Relaxed structures: Pnma ZrPtGe(001) on Cmc21 Cs2Se3(110)

2 cells of ZrPtGe(001) on 1 of Cs2Se3(110), with [100] along [1-10]; the film is strained by +4.6% and +2.7% in the plane and −2.6% along its normal. The learned potential PET-MAD placed the film on the substrate, for up to three pairs of terminations. DFT then relaxed up to 6 Å on each side of the interface, with the rest of the substrate held and the rest of the film rigid, and the same atoms of each slab alone.

The interface (16 Cs, 12 Ge, 12 Pt, 24 Se and 12 Zr atoms), relaxed in r2SCAN+rVV10:
76
Lattice="6.986 0 0 0 8.1684 0 0 0 50.4" pbc="T T F"
Se 1.18 1.187 6.593
Cs 4.712 0.166 6.658
Se 6.866 2.558 8.02
Cs 1.022 6.276 8.68
Se 4.54 5.402 8.904
Se 6.275 1.204 9.88
Cs 2.842 2.294 9.92
Se 3.899 6.759 10.761
Se 2.385 5.374 11.991
Cs 5.897 4.11 12.14
Cs 0.321 0.026 13.117
Se 3.833 1.29 13.265
Se 2.332 2.663 14.509
Cs 3.43 6.387 15.27
Se 6.979 5.374 15.445
Se 1.695 1.29 16.351
Cs 5.244 2.303 16.526
Se 6.343 6.747 17.287
Se 4.842 5.374 18.531
Cs 1.368 4.11 18.68
Cs 2.778 0.026 19.656
Se 6.289 1.29 19.805
Se 4.789 2.663 21.049
Cs 5.887 6.387 21.81
Se 2.45 5.374 21.985
Se 4.152 1.29 22.891
Cs 0.715 2.303 23.066
Se 1.813 6.747 23.827
Se 0.313 5.374 25.07
Cs 3.824 4.11 25.219
Cs 5.234 0.026 26.196
Se 1.76 1.29 26.345
Se 0.248 2.733 27.491
Cs 1.058 6.576 28.353
Se 6.322 1.389 29.207
Se 4.096 6.172 30.087
Cs 2.915 1.35 30.284
Cs 0.265 4.228 31.025
Se 4.695 7.061 32.481
Se 4.52 3.137 32.706
Pt 5.293 1.03 33.886
Ge 0.942 1.015 34.047
Pt 5.332 5.171 34.01
Ge 0.944 5.153 34.211
Zr 2.885 7.134 34.592
Zr 2.786 3.08 34.679
Zr 6.414 3.046 35.532
Zr 6.451 7.204 35.577
Ge 4.378 0.995 36.138
Ge 4.373 5.106 36.214
Pt 1.701 1.017 36.551
Pt 1.685 5.111 36.645
Pt 3.742 3.036 37.491
Pt 3.73 7.149 37.495
Ge 1.027 3.046 37.911
Ge 1.039 7.172 37.935
Zr 6.063 1.03 38.362
Zr 6.086 5.11 38.395
Zr 2.584 1.025 39.397
Zr 2.584 5.11 39.397
Ge 4.508 3.069 39.889
Ge 4.508 7.153 39.889
Pt 0.217 3.072 40.316
Pt 0.217 7.156 40.316
Pt 5.228 1.028 41.215
Pt 5.228 5.112 41.215
Ge 0.904 1.03 41.59
Ge 0.904 5.114 41.59
Zr 3.049 3.068 42.312
Zr 3.049 7.152 42.312
Zr 6.325 3.065 43.098
Zr 6.325 7.15 43.098
Pt 1.947 1.031 43.755
Ge 4.541 1.025 43.776
Pt 1.947 5.115 43.755
Ge 4.541 5.109 43.776

The slab of Cmc21 Cs2Se3(110) alone (16 Cs and 24 Se atoms), relaxed in r2SCAN+rVV10:
40
Lattice="6.986 0 0 0 8.1684 0 0 0 38.4" pbc="T T F"
Se 1.18 1.187 6.627
Cs 4.712 0.166 6.692
Se 6.866 2.558 8.053
Cs 1.022 6.276 8.714
Se 4.54 5.402 8.937
Se 6.275 1.204 9.914
Cs 2.842 2.294 9.954
Se 3.899 6.759 10.795
Se 2.385 5.374 12.025
Cs 5.897 4.11 12.174
Cs 0.321 0.026 13.15
Se 3.833 1.29 13.299
Se 2.332 2.663 14.543
Cs 3.43 6.387 15.304
Se 6.979 5.374 15.478
Se 1.695 1.29 16.385
Cs 5.244 2.303 16.56
Se 6.343 6.747 17.32
Se 4.842 5.374 18.564
Cs 1.368 4.11 18.713
Cs 2.778 0.026 19.69
Se 6.289 1.29 19.839
Se 4.789 2.663 21.083
Cs 5.887 6.387 21.843
Se 2.45 5.374 22.018
Se 4.152 1.29 22.925
Cs 0.715 2.303 23.1
Se 1.813 6.747 23.86
Se 0.313 5.374 25.104
Cs 3.824 4.11 25.253
Cs 5.234 0.026 26.23
Se 1.76 1.29 26.379
Se 0.249 2.681 27.613
Cs 1.31 6.385 28.445
Se 4.857 5.288 28.491
Se 6.591 1.329 29.467
Cs 3.129 2.187 29.684
Se 4.264 6.637 30.358
Cs 6.44 4.266 31.701
Se 2.958 5.263 31.773

The strained slab of Pnma ZrPtGe(001) alone (12 Ge, 12 Pt and 12 Zr atoms), relaxed in r2SCAN+rVV10:
36
Lattice="6.986 0 0 0 8.1684 0 0 0 23.04" pbc="T T F"
Pt 5.463 1.047 6.636
Pt 5.468 5.133 6.636
Ge 1.032 1.044 6.69
Ge 1.035 5.128 6.689
Zr 2.831 3.084 7.332
Zr 2.832 7.171 7.332
Zr 6.493 3.087 8.176
Zr 6.493 7.172 8.176
Ge 4.409 1.044 8.803
Ge 4.409 5.128 8.8
Pt 1.771 1.044 9.201
Pt 1.77 5.129 9.201
Pt 3.742 3.086 10.096
Pt 3.742 7.17 10.096
Ge 1.036 3.087 10.533
Ge 1.036 7.171 10.533
Zr 6.088 1.046 10.999
Zr 6.087 5.13 10.998
Zr 2.601 1.044 12.012
Zr 2.601 5.128 12.012
Ge 4.525 3.088 12.504
Ge 4.525 7.172 12.504
Pt 0.234 3.091 12.931
Pt 0.234 7.175 12.931
Pt 5.244 1.047 13.83
Pt 5.244 5.131 13.83
Ge 0.92 1.049 14.206
Ge 0.92 5.133 14.206
Zr 3.066 3.087 14.928
Zr 3.066 7.171 14.928
Zr 6.342 3.084 15.713
Zr 6.342 7.168 15.713
Pt 1.964 1.05 16.37
Ge 4.558 1.044 16.392
Pt 1.964 5.134 16.37
Ge 4.558 5.128 16.392

The interface (16 Cs, 12 Ge, 12 Pt, 24 Se and 12 Zr atoms), relaxed in r2SCAN+rVV10:
76
Lattice="6.986 0 0 0 8.1684 0 0 0 50.4" pbc="T T F"
Se 1.18 1.187 6.789
Cs 4.712 0.166 6.853
Se 6.866 2.558 8.215
Cs 1.022 6.276 8.875
Se 4.54 5.402 9.099
Se 6.275 1.204 10.076
Cs 2.842 2.294 10.115
Se 3.899 6.759 10.956
Se 2.385 5.374 12.186
Cs 5.897 4.11 12.335
Cs 0.321 0.026 13.312
Se 3.833 1.29 13.461
Se 2.332 2.663 14.704
Cs 3.43 6.387 15.465
Se 6.979 5.374 15.64
Se 1.695 1.29 16.547
Cs 5.244 2.303 16.721
Se 6.343 6.747 17.482
Se 4.842 5.374 18.726
Cs 1.368 4.11 18.875
Cs 2.778 0.026 19.851
Se 6.289 1.29 20
Se 4.789 2.663 21.244
Cs 5.887 6.387 22.005
Se 2.45 5.374 22.18
Se 4.152 1.29 23.086
Cs 0.715 2.303 23.261
Se 1.813 6.747 24.022
Se 0.313 5.374 25.266
Cs 3.824 4.11 25.415
Cs 5.234 0.026 26.391
Se 1.76 1.29 26.54
Se 0.195 2.741 27.538
Se 4.072 5.727 28.622
Cs 0.749 6.34 28.618
Cs 2.196 1.568 30.383
Cs 5.69 3.437 30.365
Se 5.657 0.137 30.853
Se 4.018 6.519 30.852
Se 0.699 5.203 32.48
Pt 5.232 1.113 33.078
Pt 4.998 5.305 33.309
Pt 0.147 3.093 33.975
Ge 4.226 3.091 34.034
Pt 0.104 7.256 34.01
Ge 4.071 7.409 34.113
Zr 2.325 5.204 34.604
Zr 2.22 1.24 34.703
Zr 5.926 1.157 35.722
Zr 5.892 5.288 35.77
Ge 0.871 3.237 36.289
Ge 0.899 7.323 36.282
Pt 3.574 3.206 36.532
Pt 3.571 7.293 36.586
Pt 1.591 5.275 37.525
Pt 1.594 1.196 37.554
Ge 4.224 1.183 37.98
Ge 4.211 5.248 37.989
Zr 6.163 3.22 38.473
Zr 6.163 7.304 38.473
Zr 2.752 3.224 39.513
Zr 2.752 7.308 39.513
Ge 0.793 1.182 39.925
Ge 0.793 5.266 39.925
Pt 4.99 1.186 40.4
Pt 4.99 5.27 40.4
Pt 0.061 3.224 41.164
Pt 0.061 7.308 41.164
Ge 4.318 3.226 41.967
Ge 4.318 7.311 41.967
Zr 2.307 1.187 42.269
Zr 2.307 5.271 42.269
Zr 6.115 1.187 42.994
Zr 6.115 5.271 42.994
Ge 0.89 3.23 43.637
Ge 0.89 7.314 43.637

The strained slab of Pnma ZrPtGe(001) alone (12 Ge, 12 Pt and 12 Zr atoms), relaxed in r2SCAN+rVV10:
36
Lattice="6.986 0 0 0 8.1684 0 0 0 24" pbc="T T F"
Pt 5.171 1.189 6.818
Pt 5.173 5.263 6.817
Ge 4.005 3.226 7.414
Ge 4.026 7.309 7.421
Pt 0.051 3.224 7.564
Pt 0.04 7.31 7.567
Zr 2.199 1.174 8.16
Zr 2.198 5.279 8.16
Zr 5.909 1.195 9.247
Zr 5.909 5.258 9.247
Ge 0.929 3.227 9.816
Ge 0.919 7.311 9.818
Pt 3.605 3.226 9.998
Pt 3.608 7.31 10.003
Pt 1.603 1.184 11.062
Pt 1.602 5.269 11.062
Ge 4.215 1.184 11.484
Ge 4.215 5.266 11.484
Zr 6.167 3.224 11.982
Zr 6.167 7.308 11.982
Zr 2.756 3.227 13.022
Zr 2.756 7.312 13.022
Ge 0.796 1.185 13.434
Ge 0.796 5.27 13.434
Pt 4.994 1.189 13.909
Pt 4.994 5.274 13.909
Pt 0.065 3.227 14.673
Pt 0.065 7.312 14.673
Ge 4.322 3.23 15.476
Ge 4.322 7.314 15.476
Zr 2.311 1.19 15.778
Zr 2.311 5.275 15.778
Zr 6.119 1.19 16.503
Zr 6.119 5.275 16.503
Ge 0.894 3.234 17.146
Ge 0.894 7.318 17.146

The interface (16 Cs, 12 Ge, 12 Pt, 24 Se and 12 Zr atoms), relaxed in r2SCAN+rVV10:
76
Lattice="6.986 0 0 0 8.1684 0 0 0 51.2" pbc="T T F"
Se 1.18 1.187 6.886
Cs 4.712 0.166 6.951
Se 6.866 2.558 8.313
Cs 1.022 6.276 8.973
Se 4.54 5.402 9.197
Se 6.275 1.204 10.173
Cs 2.842 2.294 10.213
Se 3.899 6.759 11.054
Se 2.385 5.374 12.284
Cs 5.897 4.11 12.433
Cs 0.321 0.026 13.409
Se 3.833 1.29 13.558
Se 2.332 2.663 14.802
Cs 3.43 6.387 15.563
Se 6.979 5.374 15.738
Se 1.695 1.29 16.644
Cs 5.244 2.303 16.819
Se 6.343 6.747 17.58
Se 4.842 5.374 18.823
Cs 1.368 4.11 18.973
Cs 2.778 0.026 19.949
Se 6.289 1.29 20.098
Se 4.789 2.663 21.342
Cs 5.887 6.387 22.102
Se 2.45 5.374 22.277
Se 4.152 1.29 23.184
Cs 0.715 2.303 23.359
Se 1.813 6.747 24.12
Se 0.313 5.374 25.363
Cs 3.824 4.11 25.512
Cs 5.234 0.026 26.489
Se 1.76 1.29 26.638
Se 0.261 2.781 27.733
Se 4.692 5.26 28.671
Cs 1.224 6.415 28.806
Se 6.426 1.342 29.485
Cs 2.895 2.052 30.052
Se 4.611 6.987 30.259
Cs 6.004 4.092 31.635
Se 2.539 5.904 32.57
Ge 1.065 1.844 33.993
Ge 0.643 5.943 34.208
Zr 2.765 4.017 34.625
Zr 2.783 7.843 34.587
Zr 6.533 8.132 35.45
Zr 6.533 3.74 35.485
Ge 4.46 1.851 35.686
Ge 4.574 5.929 35.777
Pt 1.9 1.842 36.428
Pt 1.775 5.933 36.494
Pt 3.886 3.893 37.282
Pt 3.883 7.965 37.269
Ge 1.101 7.998 37.745
Ge 1.113 3.863 37.752
Zr 6.108 1.845 38.17
Zr 6.122 5.934 38.163
Zr 2.733 1.843 39.176
Zr 2.731 5.936 39.179
Ge 4.678 3.891 39.71
Ge 4.678 7.975 39.71
Pt 0.319 3.885 40.101
Pt 0.319 7.97 40.101
Pt 5.276 1.849 41.187
Pt 5.276 5.934 41.187
Ge 0.957 1.843 41.349
Ge 0.957 5.927 41.349
Zr 2.936 3.891 41.916
Zr 2.936 7.975 41.916
Zr 6.644 3.887 43.029
Zr 6.644 7.971 43.029
Pt 1.86 1.855 43.595
Pt 1.86 5.94 43.595
Ge 4.851 1.845 43.755
Ge 4.851 5.929 43.755
Pt 3.714 3.886 44.344
Pt 3.714 7.97 44.344

The strained slab of Pnma ZrPtGe(001) alone (12 Ge, 12 Pt and 12 Zr atoms), relaxed in r2SCAN+rVV10:
36
Lattice="6.986 0 0 0 8.1684 0 0 0 24" pbc="T T F"
Ge 1.001 1.854 6.864
Ge 1.001 5.938 6.864
Zr 2.77 3.896 7.472
Zr 2.77 7.98 7.472
Zr 6.567 3.896 8.204
Zr 6.567 7.98 8.204
Ge 4.557 1.854 8.492
Ge 4.557 5.938 8.492
Pt 1.854 1.854 9.304
Pt 1.854 5.939 9.304
Pt 3.879 3.896 10.087
Pt 3.879 7.98 10.087
Ge 1.072 3.896 10.543
Ge 1.072 7.98 10.543
Zr 6.097 1.854 10.938
Zr 6.097 5.938 10.938
Zr 2.726 1.854 11.988
Zr 2.726 5.938 11.988
Ge 4.672 3.897 12.512
Ge 4.672 7.981 12.512
Pt 0.312 3.891 12.903
Pt 0.312 7.976 12.903
Pt 5.27 1.855 13.989
Pt 5.27 5.94 13.989
Ge 0.951 1.849 14.151
Ge 0.951 5.933 14.151
Zr 2.929 3.897 14.718
Zr 2.929 7.981 14.718
Zr 6.637 3.893 15.831
Zr 6.637 7.977 15.831
Pt 1.854 1.861 16.397
Pt 1.854 5.946 16.397
Ge 4.844 1.85 16.557
Ge 4.844 5.935 16.557
Pt 3.707 3.892 17.146
Pt 3.707 7.976 17.146
